Relaxed point defects in Ca2Bi2O5 (P-1)

Each is one defect in a periodic cell, named by the atoms that it adds and removes. Nearby atoms may have rearranged, and its site needn't be the most stable one. Unless it was free, the lattice is the bulk crystal's, which may come from another functional.

P in place of one Bi atom (Bi11Ca12O30P), relaxed in r2SCAN:
54
Lattice="10.1091 0.0398 0.0247 -0.621 10.1467 0.0039 -4.7666 -3.4631 8.723" pbc="T T T"
O 3.276 0.948 0.063
O 6.036 9.276 0.092
Ca 8.35 0.835 0.191
O 2.855 8.115 0.435
O 7.502 6.619 0.469
O 8.741 3.965 0.682
Ca 5.297 1.118 1.2
O 0.316 0.599 1.384
Ca -0.44 6.259 1.371
Ca 1.931 2.284 1.604
Bi 6.246 7.979 1.765
O 1.865 5.554 1.987
O 0.265 8.407 1.976
O 7.336 1.463 2.266
O 4.074 2.646 2.421
Bi 3.162 8.068 2.497
P 0.744 -0.325 2.572
O 5.232 -0.509 2.837
Ca -1.599 3.314 2.907
O 2.18 0.152 2.994
Bi 4.531 4.575 3.092
O -0.828 5.448 3.523
O 0.804 2.784 3.585
O 6.556 4.455 3.641
O -0.209 -0.244 3.753
Bi 7.178 0.367 4.063
Ca 1.238 4.97 4.212
Ca 3.553 1.57 4.452
Bi -2.328 6.402 4.669
O -1.849 2.15 4.985
O 3.859 3.971 5.013
O 5.611 1.257 5.203
Bi 0.227 1.924 5.41
Ca 6.295 3.382 5.737
O 2.074 6.507 5.727
Bi 4.333 7.047 5.838
Bi 1.821 -1.697 5.983
O -0.77 7.309 6.032
O 0.617 3.832 6.259
O -2.606 5.166 6.349
O -3.206 -2.217 6.464
O 2.921 1.482 6.723
O 4.033 -1.487 6.791
Ca 2.745 4.25 7.123
Bi -1.522 -1.216 7.173
Ca 5.139 0.495 7.343
Ca -0.543 5.411 7.412
O 4.273 5.934 7.584
O -4.115 2.741 7.99
O 1.538 -1.352 8.056
O -2.904 0.102 8.417
Ca -3.695 5.919 8.368
Bi 2.126 1.082 8.619
Bi -2.238 2.2 8.721

P in place of one Bi atom (Bi11Ca12O30P, charge +2), loosely relaxed in r2SCAN:
54
Lattice="10.1091 0.0398 0.0247 -0.621 10.1467 0.0039 -4.7666 -3.4631 8.723" pbc="T T T"
Bi 2.401 5.647 0.084
Ca 8.446 0.865 0.154
O 6.155 9.336 0.176
O 7.342 6.592 0.478
O 8.636 3.944 0.693
O 3.151 8.675 0.821
O 0.451 0.792 1.193
Ca 5.227 1.162 1.248
Ca 1.955 2.562 1.503
Ca -0.517 6.33 1.474
Bi 6.419 8 1.731
O 1.679 5.01 1.924
O 1.121 8.229 2.176
O -1.662 8.439 2.165
P 2.656 8.69 2.281
O 7.293 1.308 2.401
O 4.125 2.803 2.39
O 3.19 -0.001 2.816
Bi 0.403 -0.33 2.904
Ca -1.699 3.347 2.928
Bi 4.547 4.726 3.058
O 3.459 7.788 3.167
O -0.777 5.357 3.573
O 6.539 4.484 3.713
O 1.131 2.415 3.855
Ca 1.338 5.012 4.237
Bi 7.224 0.55 4.356
Ca 3.441 1.792 4.417
Bi -2.278 6.349 4.709
O -1.819 2.228 5.033
O 3.797 4.142 4.961
O 5.531 1.373 5.199
Bi 0.304 2.07 5.753
Ca 6.216 3.541 5.842
Bi 4.355 7.087 5.753
O 2.086 6.525 5.871
Bi 1.959 -1.654 6.005
O -0.71 7.404 5.956
O 0.668 4.006 6.309
O -3.091 -2.247 6.397
O -2.482 5.164 6.449
O 2.73 1.503 6.714
O 4.095 -1.433 6.769
Bi -1.436 -1.128 7.023
Ca 2.813 4.377 7.172
Ca 5.031 0.594 7.368
Ca -0.449 5.609 7.456
O 4.375 5.978 7.54
O 1.592 -1.333 8.088
O -2.882 0.236 8.131
O -4.222 2.817 8.086
Ca -3.619 6.234 8.267
Bi 2.008 0.973 8.641
O -1.417 -2.257 8.725

P in place of one Bi atom (Bi11Ca12O30P, charge -2), loosely relaxed in r2SCAN:
54
Lattice="10.1091 0.0398 0.0247 -0.621 10.1467 0.0039 -4.7666 -3.4631 8.723" pbc="T T T"
O 3.175 0.87 0.04
O 6.048 9.251 0.102
Ca 8.299 0.795 0.217
O 7.661 6.602 0.376
O 2.95 7.963 0.57
O 8.76 3.966 0.689
Ca 5.208 1.08 1.242
O 0.22 0.629 1.408
Ca -0.397 6.258 1.391
Ca 1.86 2.312 1.592
Bi 6.245 7.8 1.67
O 1.853 5.5 1.93
O 0.224 8.465 1.984
O 7.257 1.493 2.274
O 3.962 2.652 2.378
P 0.672 -0.274 2.602
Bi 3.177 7.888 2.724
O 5.264 -0.605 2.86
Ca -1.641 3.343 2.926
Bi 4.61 4.732 2.874
O 2.025 0.314 3.072
O 0.684 2.845 3.542
O -0.765 5.479 3.539
O 6.617 4.639 3.711
O -0.313 -0.262 3.769
Bi 7.108 0.293 4.017
Ca 1.326 4.96 4.187
Ca 3.549 1.676 4.408
Bi -2.303 6.402 4.686
O 3.904 4.004 4.942
O -1.881 2.189 5.015
O 5.597 1.269 5.173
Bi 0.185 1.925 5.361
Ca 6.237 3.436 5.687
O 2.119 6.497 5.735
Bi 4.379 7.024 5.878
Bi 1.84 -1.723 6.028
O -0.715 7.277 6.099
O -3.175 -1.973 6.238
O 0.65 3.823 6.25
O -2.614 5.185 6.423
O 2.996 1.556 6.679
O 4.051 -1.514 6.861
Ca 2.836 4.19 7.039
Bi -1.5 -1.214 7.207
Ca 5.146 0.488 7.302
Ca -0.527 5.359 7.457
O 4.338 5.888 7.624
O -4.085 2.83 7.987
O 1.546 -1.425 8.112
O -2.923 0.095 8.377
Ca -3.672 5.71 8.505
Bi 2.15 1.112 8.582
Bi -2.191 2.218 8.683

P in place of one Bi atom (Bi11Ca12O30P, charge -1, atomic moments summing to 0.7 μB), loosely relaxed in r2SCAN:
54
Lattice="10.1091 0.0398 0.0247 -0.621 10.1467 0.0039 -4.7666 -3.4631 8.723" pbc="T T T"
O 3.22 0.882 0.041
O 6.046 9.285 0.076
Ca 8.334 0.822 0.199
O 7.603 6.623 0.396
O 2.932 8 0.499
O 8.771 3.97 0.682
Ca 5.262 1.077 1.212
O 0.268 0.601 1.39
Ca -0.411 6.258 1.377
Ca 1.9 2.279 1.597
Bi 6.277 7.917 1.699
O 1.868 5.54 1.964
O 0.266 8.434 1.986
O 7.297 1.49 2.259
O 4.029 2.621 2.398
P 0.703 -0.301 2.593
Bi 3.208 7.931 2.615
O 5.269 -0.572 2.85
Ca -1.62 3.333 2.917
Bi 4.563 4.625 2.984
O 2.067 0.266 3.066
O 0.72 2.832 3.536
O -0.801 5.474 3.525
O 6.584 4.55 3.678
O -0.289 -0.272 3.753
Bi 7.145 0.335 4.029
Ca 1.271 4.973 4.195
Ca 3.561 1.6 4.424
Bi -2.314 6.404 4.679
O 3.873 3.992 4.945
O -1.867 2.171 5.006
O 5.609 1.268 5.189
Bi 0.205 1.931 5.358
Ca 6.273 3.408 5.715
O 2.106 6.503 5.729
Bi 4.374 7.048 5.859
Bi 1.839 -1.709 6.002
O -0.74 7.296 6.06
O 0.635 3.829 6.248
O -3.185 -2.016 6.278
O -2.626 5.192 6.393
O 2.968 1.512 6.692
O 4.047 -1.499 6.825
Ca 2.791 4.245 7.064
Bi -1.501 -1.217 7.197
Ca 5.163 0.481 7.317
Ca -0.542 5.383 7.428
O 4.329 5.911 7.599
O -4.078 2.785 7.99
O 1.545 -1.376 8.081
O -2.906 0.09 8.408
Ca -3.679 5.769 8.475
Bi 2.168 1.106 8.59
Bi -2.195 2.198 8.704

P in place of one Bi atom (Bi11Ca12O30P, charge +1, atomic moments summing to 0.7 μB), loosely relaxed in r2SCAN:
54
Lattice="10.1091 0.0398 0.0247 -0.621 10.1467 0.0039 -4.7666 -3.4631 8.723" pbc="T T T"
O 3.276 0.951 0.085
O 6.111 9.265 0.082
Ca 8.361 0.881 0.163
O 7.552 6.626 0.472
O 2.89 8.107 0.526
O 8.757 3.933 0.681
Ca 5.286 1.122 1.23
O 0.32 0.63 1.385
Ca -0.433 6.196 1.373
Ca 1.948 2.335 1.566
Bi 6.215 7.943 1.693
O 0.262 8.405 1.937
O 1.853 5.527 1.993
O 7.325 1.417 2.274
O 4.078 2.706 2.407
P 0.708 -0.323 2.537
Bi 2.791 8.267 2.583
O 5.176 -0.682 2.733
O 2.208 0.077 2.938
Ca -1.608 3.279 2.916
Bi 4.557 4.631 3.063
O -0.792 5.387 3.538
O 6.572 4.448 3.627
O -0.197 -0.259 3.748
O 0.991 2.668 3.694
Bi 7.168 0.377 4.09
Ca 1.276 4.929 4.241
Ca 3.461 1.724 4.468
Bi -2.283 6.371 4.674
O -1.862 2.118 4.976
O 3.857 4.056 4.982
O 5.556 1.276 5.136
Bi 0.219 1.913 5.498
Ca 6.289 3.386 5.729
O 2.067 6.524 5.73
Bi 4.32 7.066 5.809
Bi 1.814 -1.687 6.017
O -0.757 7.297 6.055
O 0.611 3.833 6.302
O -2.56 5.127 6.347
O -3.189 -2.292 6.488
O 2.895 1.52 6.728
O 4.035 -1.462 6.765
Ca 2.771 4.28 7.139
Bi -1.528 -1.236 7.172
Ca 5.126 0.517 7.312
Ca -0.529 5.419 7.448
O 4.282 5.967 7.566
O -4.106 2.742 7.988
O 1.55 -1.357 8.09
Ca -3.679 5.936 8.284
O -2.905 0.119 8.378
Bi 2.143 1.086 8.637
Bi -2.225 2.203 8.729
